Relaxed structures: NiSb4Te7

Hydrostatic pressure was applied to NiSb4Te7. The atoms and the lattice relaxed at each pressure.

NiSb4Te7 (P-3m1), relaxed in LDA (GPAW):
{"group": "P-3m1", "cell": {"a": 4.089, "c": 22.837}, "sites": [["Ni", "1a", 0, 0, 0], ["Sb", "2d", "1/3", "2/3", 0.1444], ["Sb", "2d", "1/3", "2/3", 0.4121], ["Te", "1b", 0, 0, 0.5], ["Te", "2c", 0, 0, 0.2219], ["Te", "2d", "1/3", "2/3", 0.6662], ["Te", "2d", "1/3", "2/3", 0.9461]]}

NiSb4Te7 (P-3m1), relaxed in optPBE-vdW (VASP):
{"group": "P-3m1", "cell": {"a": 4.241, "c": 24.24}, "sites": [["Ni", "1a", 0, 0, 0], ["Sb", "2d", "1/3", "2/3", 0.1425], ["Sb", "2d", "1/3", "2/3", 0.4149], ["Te", "1b", 0, 0, 0.5], ["Te", "2c", 0, 0, 0.2155], ["Te", "2d", "1/3", "2/3", 0.6586], ["Te", "2d", "1/3", "2/3", 0.9466]]}

NiSb4Te7 (P-3m1), at 2 GPa, relaxed in r2SCAN+rVV10 (VASP):
{"group": "P-3m1", "cell": {"a": 4.118, "c": 23.183}, "sites": [["Ni", "1a", 0, 0, 0], ["Sb", "2d", "1/3", "2/3", 0.1433], ["Sb", "2d", "1/3", "2/3", 0.4129], ["Te", "1b", 0, 0, 0.5], ["Te", "2c", 0, 0, 0.2197], ["Te", "2d", "1/3", "2/3", 0.6638], ["Te", "2d", "1/3", "2/3", 0.9444]]}

NiSb4Te7 (P-3m1), at 2 GPa, relaxed in rev-vdW-DF2 (VASP):
{"group": "P-3m1", "cell": {"a": 4.117, "c": 23.188}, "sites": [["Ni", "1a", 0, 0, 0], ["Sb", "2d", "1/3", "2/3", 0.1452], ["Sb", "2d", "1/3", "2/3", 0.4121], ["Te", "1b", 0, 0, 0.5], ["Te", "2c", 0, 0, 0.223], ["Te", "2d", "1/3", "2/3", 0.6663], ["Te", "2d", "1/3", "2/3", 0.945]]}

NiSb4Te7 (P-3m1), at 2 GPa, relaxed in optPBE-vdW (VASP):
{"group": "P-3m1", "cell": {"a": 4.18, "c": 23.506}, "sites": [["Ni", "1a", 0, 0, 0], ["Sb", "2d", "1/3", "2/3", 0.1449], ["Sb", "2d", "1/3", "2/3", 0.4128], ["Te", "1b", 0, 0, 0.5], ["Te", "2c", 0, 0, 0.2212], ["Te", "2d", "1/3", "2/3", 0.6639], ["Te", "2d", "1/3", "2/3", 0.9449]]}

NiSb4Te7 (P-3m1), at 4 GPa, relaxed in r2SCAN+rVV10 (VASP):
{"group": "P-3m1", "cell": {"a": 4.076, "c": 22.829}, "sites": [["Ni", "1a", 0, 0, 0], ["Sb", "2d", "1/3", "2/3", 0.1443], ["Sb", "2d", "1/3", "2/3", 0.4121], ["Te", "1b", 0, 0, 0.5], ["Te", "2c", 0, 0, 0.2222], ["Te", "2d", "1/3", "2/3", 0.6663], ["Te", "2d", "1/3", "2/3", 0.9438]]}

NiSb4Te7 (P-3m1), at 4 GPa, relaxed in rev-vdW-DF2 (VASP):
{"group": "P-3m1", "cell": {"a": 4.067, "c": 22.969}, "sites": [["Ni", "1a", 0, 0, 0], ["Sb", "2d", "1/3", "2/3", 0.1457], ["Sb", "2d", "1/3", "2/3", 0.4117], ["Te", "1b", 0, 0, 0.5], ["Te", "2c", 0, 0, 0.2247], ["Te", "2d", "1/3", "2/3", 0.6679], ["Te", "2d", "1/3", "2/3", 0.9445]]}

NiSb4Te7 (P-3m1), at 4 GPa, relaxed in optPBE-vdW (VASP):
{"group": "P-3m1", "cell": {"a": 4.126, "c": 23.168}, "sites": [["Ni", "1a", 0, 0, 0], ["Sb", "2d", "1/3", "2/3", 0.1456], ["Sb", "2d", "1/3", "2/3", 0.412], ["Te", "1b", 0, 0, 0.5], ["Te", "2c", 0, 0, 0.2235], ["Te", "2d", "1/3", "2/3", 0.6664], ["Te", "2d", "1/3", "2/3", 0.9442]]}

NiSb4Te7 (P-3m1), at 6 GPa, relaxed in r2SCAN+rVV10 (VASP):
{"group": "P-3m1", "cell": {"a": 4.037, "c": 22.607}, "sites": [["Ni", "1a", 0, 0, 0], ["Sb", "2d", "1/3", "2/3", 0.1448], ["Sb", "2d", "1/3", "2/3", 0.4117], ["Te", "1b", 0, 0, 0.5], ["Te", "2c", 0, 0, 0.2235], ["Te", "2d", "1/3", "2/3", 0.6678], ["Te", "2d", "1/3", "2/3", 0.9435]]}

NiSb4Te7 (P-3m1), at 6 GPa, relaxed in rev-vdW-DF2 (VASP):
{"group": "P-3m1", "cell": {"a": 4.022, "c": 22.823}, "sites": [["Ni", "1a", 0, 0, 0], ["Sb", "2d", "1/3", "2/3", 0.146], ["Sb", "2d", "1/3", "2/3", 0.4115], ["Te", "1b", 0, 0, 0.5], ["Te", "2c", 0, 0, 0.2257], ["Te", "2d", "1/3", "2/3", 0.6691], ["Te", "2d", "1/3", "2/3", 0.9442]]}

NiSb4Te7 (P-3m1), at 6 GPa, relaxed in optPBE-vdW (VASP):
{"group": "P-3m1", "cell": {"a": 4.079, "c": 22.962}, "sites": [["Ni", "1a", 0, 0, 0], ["Sb", "2d", "1/3", "2/3", 0.146], ["Sb", "2d", "1/3", "2/3", 0.4117], ["Te", "1b", 0, 0, 0.5], ["Te", "2c", 0, 0, 0.2249], ["Te", "2d", "1/3", "2/3", 0.6678], ["Te", "2d", "1/3", "2/3", 0.9438]]}

NiSb4Te7 (P-3m1), at 8 GPa, relaxed in r2SCAN+rVV10 (VASP):
{"group": "P-3m1", "cell": {"a": 4.0, "c": 22.45}, "sites": [["Ni", "1a", 0, 0, 0], ["Sb", "2d", "1/3", "2/3", 0.145], ["Sb", "2d", "1/3", "2/3", 0.4115], ["Te", "1b", 0, 0, 0.5], ["Te", "2c", 0, 0, 0.2245], ["Te", "2d", "1/3", "2/3", 0.6689], ["Te", "2d", "1/3", "2/3", 0.9433]]}

NiSb4Te7 (P-3m1), at 8 GPa, relaxed in rev-vdW-DF2 (VASP):
{"group": "P-3m1", "cell": {"a": 3.973, "c": 22.779}, "sites": [["Ni", "1a", 0, 0, 0], ["Sb", "2d", "1/3", "2/3", 0.1464], ["Sb", "2d", "1/3", "2/3", 0.4114], ["Te", "1b", 0, 0, 0.5], ["Te", "2c", 0, 0, 0.2267], ["Te", "2d", "1/3", "2/3", 0.6699], ["Te", "2d", "1/3", "2/3", 0.944]]}

NiSb4Te7 (P-3m1), at 8 GPa, relaxed in LDA (GPAW):
{"group": "P-3m1", "cell": {"a": 3.878, "c": 22.58}, "sites": [["Ni", "1a", 0, 0, 0], ["Sb", "2d", "1/3", "2/3", 0.1466], ["Sb", "2d", "1/3", "2/3", 0.4112], ["Te", "1b", 0, 0, 0.5], ["Te", "2c", 0, 0, 0.2275], ["Te", "2d", "1/3", "2/3", 0.6712], ["Te", "2d", "1/3", "2/3", 0.9448]]}

NiSb4Te7 (P-3m1), at 8 GPa, relaxed in optPBE-vdW (VASP):
{"group": "P-3m1", "cell": {"a": 4.034, "c": 22.835}, "sites": [["Ni", "1a", 0, 0, 0], ["Sb", "2d", "1/3", "2/3", 0.1463], ["Sb", "2d", "1/3", "2/3", 0.4116], ["Te", "1b", 0, 0, 0.5], ["Te", "2c", 0, 0, 0.2259], ["Te", "2d", "1/3", "2/3", 0.6687], ["Te", "2d", "1/3", "2/3", 0.9436]]}
